Relaxed structures: P63/mmc Ru(10-10) on Pm-3m Mg3NF3(100)

3 cells of Ru(10-10) on 2 of Mg3NF3(100), with [0001] along [010]; the film is strained by +3.3% and −2.0% in the plane and −0.3% along its normal. The learned potential PET-MAD placed the film on the substrate, for up to three pairs of terminations. DFT then relaxed up to 6 Å on each side of the interface, with the rest of the substrate held and the rest of the film rigid, and the same atoms of each slab alone.

The interface (F30Mg30N10Ru30), relaxed in r2SCAN+rVV10:
100
Lattice="4.1812 0 0 0 8.3625 0 0 0 44.8" pbc="T T F"
F 4.176 2.088 6.889
F 2.084 4.179 6.888
F 4.176 6.27 6.889
F 2.084 8.361 6.888
Mg 2.087 2.087 6.958
Mg 2.087 6.268 6.958
N 2.087 2.088 9.011
Mg 4.178 2.087 8.986
Mg 2.085 4.179 8.984
F 4.178 4.179 9.023
N 2.087 6.269 9.011
Mg 4.178 6.269 8.986
Mg 2.085 8.36 8.984
F 4.178 8.361 9.023
Mg 2.089 2.089 11.102
F 4.179 2.089 11.103
F 2.087 4.18 11.104
Mg 2.089 6.271 11.102
F 4.179 6.271 11.103
F 2.087 8.361 11.104
F 0 0 13.199
Mg 2.091 0 13.199
Mg 0 2.091 13.199
N 2.091 2.091 13.199
F 0 4.181 13.199
Mg 2.091 4.181 13.199
Mg 0 6.272 13.199
N 2.091 6.272 13.199
F 2.091 0 15.289
F 0 2.091 15.289
Mg 2.091 2.091 15.289
F 2.091 4.181 15.289
F 0 6.272 15.289
Mg 2.091 6.272 15.289
F 0 0 17.38
Mg 2.091 0 17.38
Mg 0 2.091 17.38
N 2.091 2.091 17.38
F 0 4.181 17.38
Mg 2.091 4.181 17.38
Mg 0 6.272 17.38
N 2.091 6.272 17.38
F 2.091 0 19.47
F 0 2.091 19.47
Mg 2.091 2.091 19.47
F 2.091 4.181 19.47
F 0 6.272 19.47
Mg 2.091 6.272 19.47
F 0.001 0 21.559
Mg 2.091 -0.001 21.553
Mg 0.001 2.091 21.585
N 2.091 2.091 21.57
F 0.001 4.181 21.562
Mg 2.091 4.181 21.558
Mg 0.001 6.27 21.586
N 2.091 6.271 21.57
F 2.092 8.361 23.644
F 0.001 2.101 23.676
Mg 2.092 2.076 23.663
F 2.092 4.181 23.657
F 0.001 6.263 23.676
Mg 2.092 6.285 23.664
F 0.002 4.179 25.514
F 0.002 8.361 25.487
Mg 2.092 -0.001 25.675
Mg 2.092 4.179 25.653
N 2.092 2.069 25.823
N 2.092 6.291 25.828
Mg 0.002 2.091 25.959
Mg 0.002 6.268 25.965
Ru 2.094 1.534 27.982
Ru 2.094 6.848 27.986
Ru 2.094 4.194 28.282
Ru 0.004 0.011 28.781
Ru 0.003 2.78 28.871
Ru 0.003 5.604 28.874
Ru 2.094 0.011 30.311
Ru 2.094 2.76 30.389
Ru 2.094 5.624 30.392
Ru 0.003 1.366 31.099
Ru 0.004 4.191 31.137
Ru 0.004 7.019 31.1
Ru 2.094 1.4 32.693
Ru 2.094 4.192 32.715
Ru 2.094 6.984 32.694
Ru 0.004 0.011 33.44
Ru 0.004 2.799 33.44
Ru 0.004 5.586 33.44
Ru 2.094 0.009 35.027
Ru 2.094 2.797 35.027
Ru 2.094 5.585 35.027
Ru 0.004 1.403 35.784
Ru 0.004 4.191 35.784
Ru 0.004 6.979 35.784
Ru 2.095 1.402 37.319
Ru 2.095 4.189 37.319
Ru 2.095 6.977 37.319
Ru 0 0.008 37.971
Ru 0 2.796 37.971
Ru 0 5.583 37.971

The strained slab of P63/mmc Ru(10-10) alone (Ru30), relaxed in r2SCAN+rVV10:
30
Lattice="4.1812 0 0 0 8.3625 0 0 0 23.04" pbc="T T F"
Ru 2.099 1.404 6.58
Ru 2.099 4.191 6.58
Ru 2.099 6.979 6.58
Ru 0.009 0.01 7.293
Ru 0.009 2.798 7.293
Ru 0.009 5.585 7.293
Ru 2.1 0.01 8.809
Ru 2.1 2.797 8.809
Ru 2.1 5.585 8.809
Ru 0.009 1.404 9.572
Ru 0.009 4.191 9.572
Ru 0.009 6.979 9.572
Ru 2.1 1.404 11.145
Ru 2.1 4.191 11.145
Ru 2.1 6.979 11.145
Ru 0.009 0.011 11.889
Ru 0.009 2.798 11.889
Ru 0.009 5.585 11.889
Ru 2.099 0.009 13.476
Ru 2.099 2.796 13.476
Ru 2.099 5.584 13.476
Ru 0.01 1.403 14.233
Ru 0.01 4.191 14.233
Ru 0.01 6.978 14.233
Ru 2.1 1.401 15.768
Ru 2.1 4.189 15.768
Ru 2.1 6.976 15.768
Ru 0.005 0.008 16.42
Ru 0.005 2.795 16.42
Ru 0.005 5.583 16.42

The interface (F30Mg30N10Ru30), relaxed in r2SCAN+rVV10:
100
Lattice="4.1812 0 0 0 8.3625 0 0 0 44.8" pbc="T T F"
F 4.177 4.178 6.77
F 4.177 8.36 6.77
N 2.085 2.088 7.019
Mg 4.176 2.087 6.98
Mg 2.086 4.178 6.981
N 2.085 6.269 7.019
Mg 4.176 6.269 6.98
Mg 2.086 8.359 6.981
Mg 2.087 2.088 9.111
F 4.178 2.087 9.117
F 2.086 4.179 9.118
Mg 2.087 6.269 9.111
F 4.178 6.269 9.117
F 2.086 8.36 9.118
F 0 0 11.224
N 2.09 2.09 11.22
Mg 4.18 2.089 11.213
F 0 4.181 11.224
Mg 2.091 4.18 11.211
N 2.09 6.271 11.22
Mg 4.18 6.27 11.213
Mg 2.091 8.361 11.211
F 2.091 0 13.314
F 0 2.091 13.314
Mg 2.091 2.091 13.314
F 2.091 4.181 13.314
F 0 6.272 13.314
Mg 2.091 6.272 13.314
F 0 0 15.405
Mg 2.091 0 15.405
Mg 0 2.091 15.405
N 2.091 2.091 15.405
F 0 4.181 15.405
Mg 2.091 4.181 15.405
Mg 0 6.272 15.405
N 2.091 6.272 15.405
F 2.091 0 17.496
F 0 2.091 17.496
Mg 2.091 2.091 17.496
F 2.091 4.181 17.496
F 0 6.272 17.496
Mg 2.091 6.272 17.496
F 0 0 19.586
Mg 2.091 0 19.586
Mg 0 2.091 19.586
N 2.091 2.091 19.586
F 0 4.181 19.586
Mg 2.091 4.181 19.586
Mg 0 6.272 19.586
N 2.091 6.272 19.586
F 2.091 0 21.683
F 0 2.096 21.686
Mg 2.091 2.093 21.686
F 2.091 4.181 21.687
F 0 6.267 21.686
Mg 2.091 6.269 21.686
F 0 0 23.739
Mg 2.091 0 23.791
Mg 0 2.082 23.774
N 2.091 2.092 23.791
F 0 4.181 23.797
Mg 2.091 4.181 23.802
Mg 0 6.28 23.774
N 2.091 6.271 23.791
F 2.091 0 25.815
F 2.091 4.181 25.831
F 0 1.979 25.931
Mg 2.091 2.07 25.894
Mg 2.091 6.293 25.894
F 0 6.384 25.931
Ru 4.181 1.434 28.217
Ru 4.181 4.183 28.235
Ru 4.181 6.931 28.217
Ru 2.091 0.001 28.917
Ru 2.09 2.793 28.957
Ru 2.09 5.572 28.957
Ru 0 0.001 30.419
Ru 0 2.791 30.454
Ru 0 5.574 30.454
Ru 2.09 1.383 31.2
Ru 2.09 4.183 31.231
Ru 2.09 6.982 31.2
Ru 0 1.394 32.79
Ru 0 4.182 32.805
Ru 0 6.971 32.79
Ru 2.09 0.002 33.532
Ru 2.09 2.789 33.532
Ru 2.09 5.577 33.532
Ru 4.18 0 35.119
Ru 4.18 2.788 35.119
Ru 4.18 5.575 35.119
Ru 2.091 1.394 35.876
Ru 2.091 4.182 35.876
Ru 2.091 6.969 35.876
Ru 0 1.392 37.411
Ru 0 4.18 37.411
Ru 0 6.967 37.411
Ru 2.087 2.787 38.063
Ru 2.087 5.574 38.063
Ru 2.087 8.361 38.063
